Relaxed structures: Fddd Sc2S3(001) on P-3m1 SrMg2As2(0001)

3 cells of Sc2S3(001) on 7 of SrMg2As2(0001), with [100] along [1-100]; the film is strained by +3.2% and −1.1% in the plane and −0.7% along its normal. The learned potential PET-MAD placed the film on the substrate, for up to three pairs of terminations. DFT then relaxed up to 6 Å on each side of the interface, with the rest of the substrate held and the rest of the film rigid, and the same atoms of each slab alone.

The interface (42 As, 42 Mg, 72 S, 48 Sc and 21 Sr atoms), relaxed in r2SCAN+rVV10:
225
Lattice="0 7.6245 0 -15.4069 -3.8122 0 0 0 56" pbc="T T F"
Mg -13.21 -2.538 6.849
Mg -11.009 1.274 6.849
Mg -6.607 1.274 6.849
Mg -2.205 1.274 6.849
Mg -8.808 5.087 6.849
Mg -4.406 5.087 6.849
Mg -0.004 5.087 6.849
As -11.008 -1.269 7.436
As -6.606 -1.269 7.436
As -13.209 2.544 7.436
As -8.807 2.544 7.436
As -4.405 2.544 7.436
As -0.003 2.544 7.436
As -2.204 6.356 7.436
Sr -13.205 0.004 9.447
Sr -8.803 0.004 9.447
Sr -4.401 0.004 9.447
Sr 0.001 0.004 9.447
Sr -11.004 3.816 9.447
Sr -6.602 3.816 9.447
Sr -2.2 3.816 9.447
As -13.206 -2.542 11.366
As -11.005 1.271 11.366
As -6.603 1.271 11.366
As -2.201 1.271 11.366
As -8.804 5.083 11.366
As -4.402 5.083 11.366
As 0 5.083 11.366
Mg -11.005 -1.271 12.172
Mg -6.603 -1.271 12.172
Mg -13.206 2.542 12.172
Mg -8.804 2.541 12.172
Mg -4.402 2.542 12.172
Mg 0 2.542 12.172
Mg -2.201 6.354 12.172
Mg -13.206 -2.542 14.071
Mg -11.005 1.271 14.071
Mg -6.603 1.271 14.071
Mg -2.201 1.271 14.071
Mg -8.804 5.083 14.071
Mg -4.402 5.083 14.071
Mg 0 5.083 14.071
As -11.005 -1.271 14.877
As -6.603 -1.271 14.877
As -13.206 2.542 14.877
As -8.804 2.541 14.877
As -4.402 2.542 14.877
As 0 2.542 14.877
As -2.201 6.354 14.877
Sr -13.206 0 16.816
Sr -8.804 0 16.816
Sr -4.402 0 16.816
Sr 0 0 16.816
Sr -11.005 3.812 16.816
Sr -6.603 3.812 16.816
Sr -2.201 3.812 16.816
As -13.206 -2.542 18.754
As -11.005 1.271 18.754
As -6.603 1.271 18.754
As -2.201 1.271 18.754
As -8.804 5.083 18.754
As -4.402 5.083 18.754
As 0 5.083 18.754
Mg -11.005 -1.271 19.561
Mg -6.603 -1.271 19.561
Mg -13.206 2.542 19.561
Mg -8.804 2.541 19.561
Mg -4.402 2.542 19.561
Mg 0 2.542 19.561
Mg -2.201 6.354 19.561
Mg -13.206 -2.542 21.459
Mg -11.005 1.271 21.459
Mg -6.603 1.271 21.459
Mg -2.201 1.271 21.459
Mg -8.804 5.083 21.459
Mg -4.402 5.083 21.459
Mg 0 5.083 21.459
As -15.403 -1.266 22.262
As -11.008 -1.259 22.257
As -6.604 -1.266 22.291
As -13.209 2.547 22.263
As -8.81 2.52 22.261
As -4.398 2.52 22.259
As -2.198 6.365 22.255
Sr -6.607 3.701 24.128
Sr -8.873 0 24.205
Sr -4.332 0.003 24.2
Sr -13.185 0.059 24.218
Sr -0.026 0.054 24.216
Sr -11.015 3.804 24.212
Sr -2.187 3.8 24.204
As -8.821 5.033 25.946
As -4.381 5.027 25.908
As -12.994 -2.483 26.061
As -0.221 5.135 26.077
Mg -6.593 -1.495 26.33
As -6.608 1.081 26.535
As -11.202 1.438 26.567
As -2.023 1.43 26.567
Mg -15.028 -1.14 26.8
Mg -13.598 2.687 26.804
Mg -8.791 2.596 26.99
Mg -4.427 2.604 26.977
Mg -10.81 -1.181 27.134
Mg -2.416 6.432 27.133
Sc -1.625 2.771 29.137
S -14.48 -0.926 29.214
S -4.1 -0.776 29.227
S -9.162 -0.704 29.245
Sc -6.637 -0.422 29.233
Sc -11.595 2.763 29.15
S -14.148 2.941 29.213
S -9.104 2.982 29.377
S -4.123 3.025 29.359
S -1.524 4.732 30.848
S -11.743 -2.887 30.853
Sc -14.288 -2.784 30.944
Sc -14.362 1.025 30.871
Sc -9.18 4.982 30.916
S -6.61 5.187 30.855
S -11.723 1.114 30.997
Sc -4.028 1.08 31.011
S -1.481 1.109 30.98
Sc -4.065 4.969 30.986
Sc -9.202 1.094 31.121
S -6.631 1.123 31.1
S -14.347 -0.769 32.712
S -14.305 2.893 32.695
S -9.165 -0.868 32.791
S -4.069 -0.764 32.787
Sc -11.763 3.012 32.822
S -4.016 2.951 32.773
Sc -1.478 2.997 32.818
S -9.221 3.108 32.761
Sc -6.615 -0.818 32.858
Sc -14.323 1.096 34.585
Sc -4.051 1.096 34.585
Sc -9.187 4.908 34.585
S -11.736 -2.799 34.671
S -6.6 1.013 34.671
S -11.776 1.175 34.673
S -1.505 1.175 34.673
S -1.464 4.825 34.671
S -6.64 4.988 34.673
S -9.189 -0.915 36.434
Sc -11.755 -0.811 36.362
S -14.322 -0.705 36.435
S -4.05 -0.705 36.435
S -14.324 2.897 36.434
S -4.053 2.897 36.434
Sc -6.62 3.001 36.362
S -9.186 3.107 36.435
Sc -1.484 6.813 36.362
Sc -6.618 -0.811 36.507
Sc -11.754 3.001 36.507
Sc -1.482 3.001 36.507
S -11.736 -2.635 38.197
S -11.777 1.012 38.197
S -1.506 1.012 38.197
S -6.601 1.177 38.197
S -6.641 4.824 38.197
S -1.465 4.99 38.197
Sc -14.324 1.097 38.283
Sc -4.053 1.097 38.283
Sc -9.189 4.909 38.283
S -9.211 -0.894 40.149
Sc -11.757 -0.811 40.062
S -14.302 -0.726 40.149
S -4.03 -0.726 40.149
S -14.347 2.918 40.149
S -4.075 2.918 40.149
Sc -6.622 3.002 40.062
S -9.166 3.086 40.149
Sc -1.486 6.814 40.062
Sc -14.321 -2.717 41.838
Sc -9.186 1.095 41.838
Sc -4.05 4.907 41.838
S -11.755 -2.612 41.913
S -11.755 0.991 41.911
S -1.484 0.991 41.911
S -6.62 1.2 41.913
S -6.619 4.803 41.911
S -1.484 5.013 41.913
Sc -14.323 1.096 41.985
Sc -4.052 1.096 41.985
Sc -9.188 4.908 41.985
S -14.305 -0.892 43.673
S -4.034 -0.892 43.673
S -9.208 -0.731 43.674
S -9.17 2.92 43.673
S -14.344 3.081 43.674
S -4.073 3.081 43.674
Sc -11.756 -0.811 43.76
Sc -6.621 3.002 43.76
Sc -1.485 6.814 43.76
Sc -14.325 -2.717 45.469
Sc -9.189 1.096 45.469
Sc -4.054 4.908 45.469
S -11.783 -2.642 45.617
S -11.73 1.021 45.614
S -1.459 1.02 45.614
S -6.647 1.17 45.617
S -6.595 4.833 45.614
S -1.512 4.982 45.617
S -14.342 -0.862 47.328
S -4.071 -0.862 47.328
S -9.176 -0.754 47.331
S -9.206 2.95 47.328
S -14.312 3.058 47.331
S -4.04 3.058 47.331
Sc -6.623 -0.807 47.419
Sc -11.758 3.005 47.419
Sc -1.487 3.005 47.419
Sc -11.758 -0.808 47.47
Sc -6.623 3.004 47.47
Sc -1.487 6.816 47.47
Sc -14.325 -2.713 48.925
Sc -9.19 1.099 48.925
Sc -4.054 4.911 48.925
S -11.895 -2.737 49.172
S -11.62 1.118 49.168
S -6.759 1.076 49.172
S -1.348 1.117 49.168
S -6.484 4.93 49.168
S -1.624 4.888 49.172

The strained slab of Fddd Sc2S3(001) alone (72 S and 48 Sc atoms), relaxed in r2SCAN+rVV10:
120
Lattice="0 7.6245 0 -15.4069 -3.8122 0 0 0 33.6" pbc="T T F"
S -14.463 -0.832 6.802
S -9.05 -0.792 6.805
S -4.192 -0.832 6.801
S -14.186 3.021 6.804
S -9.328 2.979 6.803
S -3.915 3.021 6.804
Sc -6.621 -0.81 7.046
Sc -11.756 3.003 7.047
Sc -1.485 3.004 7.047
Sc -14.325 -2.717 8.549
Sc -14.325 1.095 8.505
Sc -4.053 1.097 8.504
Sc -9.19 4.907 8.502
Sc -4.054 4.91 8.549
S -11.773 -2.772 8.644
S -6.637 1.041 8.644
Sc -9.189 1.095 8.555
S -11.742 1.151 8.643
S -1.47 1.151 8.642
S -1.502 4.854 8.645
S -6.606 4.964 8.642
S -9.162 -0.887 10.359
S -14.35 -0.738 10.355
S -4.078 -0.737 10.355
S -14.297 2.925 10.359
S -4.026 2.924 10.358
S -9.214 3.074 10.355
Sc -6.619 -0.812 10.503
Sc -11.756 3 10.504
Sc -1.484 3 10.504
Sc -14.324 1.095 12.212
Sc -4.052 1.095 12.212
Sc -9.188 4.907 12.212
S -11.737 -2.8 12.298
S -6.601 1.012 12.298
S -11.777 1.174 12.3
S -1.506 1.174 12.3
S -1.466 4.824 12.298
S -6.641 4.987 12.3
Sc -11.757 -0.812 13.989
Sc -6.621 3 13.989
Sc -1.485 6.812 13.989
S -9.19 -0.916 14.062
Sc -6.619 -0.812 14.134
S -14.323 -0.706 14.062
S -4.051 -0.706 14.062
S -14.325 2.896 14.062
S -4.054 2.896 14.062
Sc -11.755 3 14.134
Sc -1.483 3 14.134
S -9.187 3.106 14.062
S -11.737 -2.636 15.824
S -11.778 1.011 15.824
S -1.507 1.011 15.824
S -6.602 1.176 15.824
S -6.642 4.823 15.824
S -1.466 4.989 15.824
Sc -14.326 1.096 15.91
Sc -4.054 1.096 15.91
Sc -9.19 4.908 15.91
Sc -11.758 -0.811 17.689
Sc -6.623 3.001 17.689
Sc -1.487 6.813 17.689
S -9.212 -0.895 17.776
S -14.303 -0.727 17.776
S -4.032 -0.727 17.776
S -14.348 2.917 17.776
S -4.076 2.918 17.776
S -9.167 3.085 17.776
Sc -14.322 -2.718 19.465
S -11.756 -2.613 19.54
S -11.756 0.99 19.538
S -1.485 0.99 19.538
Sc -9.187 1.094 19.465
S -6.621 1.2 19.54
S -6.62 4.802 19.538
Sc -4.051 4.907 19.465
S -1.485 5.012 19.54
Sc -14.325 1.095 19.612
Sc -4.053 1.095 19.612
Sc -9.189 4.907 19.612
S -14.306 -0.893 21.301
S -4.035 -0.893 21.301
S -9.209 -0.732 21.301
S -9.171 2.919 21.301
S -14.345 3.08 21.301
S -4.074 3.08 21.301
Sc -11.757 -0.812 21.388
Sc -6.622 3.001 21.388
Sc -1.486 6.813 21.388
Sc -14.326 -2.717 23.096
Sc -9.19 1.095 23.096
Sc -4.055 4.907 23.096
S -11.784 -2.643 23.245
S -11.731 1.02 23.241
S -1.46 1.02 23.241
S -6.648 1.169 23.245
S -6.596 4.832 23.241
S -1.513 4.981 23.245
S -14.343 -0.863 24.956
S -4.072 -0.863 24.956
S -9.177 -0.755 24.958
Sc -6.624 -0.808 25.046
S -9.207 2.95 24.956
Sc -11.76 3.004 25.046
Sc -1.488 3.004 25.046
S -14.313 3.057 24.958
S -4.041 3.057 24.958
Sc -11.76 -0.809 25.097
Sc -6.624 3.003 25.097
Sc -1.488 6.815 25.097
Sc -14.326 -2.714 26.553
Sc -9.191 1.098 26.553
Sc -4.055 4.91 26.553
S -11.896 -2.737 26.799
S -11.621 1.117 26.796
S -6.76 1.075 26.799
S -1.349 1.117 26.796
S -6.485 4.929 26.796
S -1.625 4.887 26.799
